Relaxed structures: Ni(111) on KTaO3(110) (cubic perovskite structure)

The metal film is strained to fit the substrate, and the learned potential PET-MAD placed it. DFT then relaxed the substrate's upper half and the film's two nearest planes, with the rest of the film rigid.

The substrate's slab alone (12 K, 36 O and 12 Ta atoms), relaxed in r2SCAN+rVV10:
60
Lattice="-5.6299 3.981 0 -5.6299 -11.9429 0 0 0 26.9662" pbc="T T F"
O -7.294 -9.952 5.5
O -7.294 -5.971 5.5
O -7.294 -1.99 5.5
O -1.664 -1.99 5.5
K -5.757 -7.962 6.349
K -5.757 -3.981 6.349
K -5.757 0 6.349
K -0.127 0 6.349
O -8.741 -7.962 6.815
O -8.741 -3.981 6.815
O -3.111 -3.981 6.815
O -3.111 0 6.815
Ta -8.39 -9.953 6.911
Ta -8.39 -5.972 6.911
Ta -8.39 -1.991 6.911
Ta -2.76 -1.991 6.911
O -10.114 -5.971 8.116
O -4.484 -5.971 8.116
O -4.484 -1.99 8.116
O -4.484 1.991 8.116
O -7.201 -9.952 8.311
O -7.201 -5.971 8.311
O -7.201 -1.99 8.311
O -1.571 -1.99 8.311
Ta -5.63 -9.952 9.638
K -8.445 -7.962 9.638
O -5.63 -7.962 9.638
Ta -5.63 -5.971 9.638
K -8.445 -3.981 9.638
O -5.63 -3.981 9.638
K -2.815 -3.981 9.638
Ta -5.63 -1.991 9.638
O -5.63 0 9.638
K -2.815 0 9.638
O 0 0 9.638
Ta -5.63 1.991 9.638
O -7.204 -9.952 10.961
O -7.204 -5.971 10.961
O -7.204 -1.99 10.961
O -1.574 -1.99 10.961
O -10.119 -5.971 11.164
O -4.489 -5.971 11.164
O -4.489 -1.991 11.164
O -4.489 1.99 11.164
Ta -8.391 -9.952 12.362
Ta -8.391 -5.971 12.362
Ta -8.391 -1.99 12.362
Ta -2.761 -1.99 12.362
O -8.741 -7.962 12.457
O -8.741 -3.981 12.457
O -3.111 -3.981 12.457
O -3.111 0 12.457
K -5.758 -7.961 12.93
K -5.758 -3.981 12.93
K -5.758 0.001 12.93
K -0.128 0.001 12.93
O -7.299 -9.952 13.775
O -7.299 -5.971 13.775
O -7.299 -1.99 13.775
O -1.669 -1.99 13.775

The strained film alone (72 Ni atoms), relaxed in r2SCAN+rVV10:
72
Lattice="-5.6299 3.981 0 -5.6299 -11.9429 0 0 0 26.9662" pbc="T T F"
Ni -6.426 -10.374 16.042
Ni -8.302 -9.047 16.042
Ni -6.113 -7.942 16.042
Ni -10.179 -7.72 16.042
Ni -3.924 -6.836 16.042
Ni -7.99 -6.615 16.042
Ni -5.8 -5.509 16.042
Ni -9.866 -5.288 16.042
Ni -3.611 -4.403 16.042
Ni -7.677 -4.182 16.042
Ni -5.487 -3.076 16.042
Ni -3.298 -1.97 16.042
Ni -7.364 -1.749 16.042
Ni -1.109 -0.864 16.042
Ni -5.175 -0.643 16.042
Ni -2.985 0.463 16.042
Ni -7.051 0.684 16.042
Ni -4.862 1.79 16.042
Ni -5.935 -11.669 18.05
Ni -7.812 -10.342 18.05
Ni -5.622 -9.236 18.05
Ni -9.688 -9.015 18.05
Ni -7.499 -7.909 18.05
Ni -5.309 -6.804 18.05
Ni -9.376 -6.583 18.05
Ni -3.12 -5.698 18.05
Ni -7.186 -5.477 18.05
Ni -4.997 -4.371 18.05
Ni -9.063 -4.15 18.05
Ni -2.807 -3.265 18.05
Ni -6.873 -3.044 18.05
Ni -4.684 -1.938 18.05
Ni -2.494 -0.832 18.05
Ni -6.56 -0.611 18.05
Ni -4.371 0.495 18.05
Ni -6.248 1.822 18.05
Ni -5.127 -10.53 20.069
Ni -7.004 -9.203 20.069
Ni -4.814 -8.097 20.069
Ni -8.88 -7.876 20.069
Ni -6.691 -6.77 20.069
Ni -4.502 -5.664 20.069
Ni -8.568 -5.443 20.069
Ni -2.312 -4.558 20.069
Ni -6.378 -4.337 20.069
Ni -4.189 -3.231 20.069
Ni -8.255 -3.01 20.069
Ni -1.999 -2.125 20.069
Ni -6.066 -1.904 20.069
Ni -3.876 -0.798 20.069
Ni -1.687 0.308 20.069
Ni -5.753 0.529 20.069
Ni -3.563 1.634 20.069
Ni -5.44 2.961 20.069
Ni -6.483 -10.456 22.07
Ni -8.359 -9.129 22.07
Ni -6.17 -8.023 22.07
Ni -10.236 -7.802 22.07
Ni -3.98 -6.917 22.07
Ni -8.046 -6.696 22.07
Ni -5.857 -5.59 22.07
Ni -9.923 -5.369 22.07
Ni -3.668 -4.484 22.07
Ni -7.734 -4.263 22.07
Ni -5.544 -3.157 22.07
Ni -3.355 -2.052 22.07
Ni -7.421 -1.83 22.07
Ni -1.165 -0.946 22.07
Ni -5.231 -0.725 22.07
Ni -3.042 0.381 22.07
Ni -7.108 0.602 22.07
Ni -4.919 1.708 22.07
